Computed properties of AuHg2GaSe3S (Cm)

This crystal was derived from AgHg2GaSe4 (I-42m; itself a constructed crystal) by replacing 25% of the Se by S in an ordered pattern, then replacing Ag by Au.

How was it computed?
Structure relaxed by r2SCAN in the program VASP. Also run on that structure: the hybrid HSE06 (VASP). Relaxed separately: PBEsol (VASP).

Computing times, on virtual CPUs of a shared Intel Xeon server
Method | k-points | One run
r2SCAN (VASP) | 6×6×6 | not given
r2SCAN (GPAW) | 6×6×6 | 6.3 min on 6 CPUs
PBEsol (VASP) | 6×6×6 | not given
TASK (GPAW) | 6×6×6 | 9.1 min on 4 CPUs
HSE06 (VASP) | 4×4×4 | not given
One run is the wall time to compute the 8-atom cell from scratch, at fixed geometry with those k-points, plus any analysis of its bands, orbitals and charges, which differs between methods.

A machine-learned potential finds that this structure, once disturbed, distorts and gains at least 17 meV per atom. Spin-orbit coupling is left out of the properties listed below, though the crystal holds Hg. The formation energy's elemental references include the S8 molecule.

Where are the atoms?
data_AuHg2GaSe3S
_symmetry_space_group_name_H-M 'Cm'
_symmetry_Int_Tables_number 8
_cell_length_a 8.664
_cell_length_b 8.293
_cell_length_c 7.201
_cell_angle_alpha 90
_cell_angle_beta 126.41
_cell_angle_gamma 90
loop_
_atom_site_label
_atom_site_fract_x
_atom_site_fract_y
_atom_site_fract_z
Ga1 0.4979 0 0.9874
S1 0.5913 0 0.746
Se1 0.133 0.2575 0.2247
Se2 0.1569 0 0.7982
Au1 0.9292 0 0.0158
Hg1 0.0294 0.2394 0.5015

Ga has 1 S at 2.31 and 3 Se at 2.41 to 2.44 Å; Hg has 1 S at 2.63 and 3 Se at 2.63 to 2.76 Å; Au has 1 S at 2.36 and 2 Se at 2.60 Å.

What does the calculation predict?
Property | r2SCAN | HSE06 | PBEsol
Band gap (eV) | 0.00 | 0.48 | 0.00
Formation energy (eV/atom) | −0.322 | n/a | −0.254
Volume per atom (Å³) | 26.02 | n/a | 25.44

It has no band gap in r2SCAN.

What is known of its stability?
At 0 K, the machine-learned potential PET-OMat-S finds a vibration that is very soft or unstable.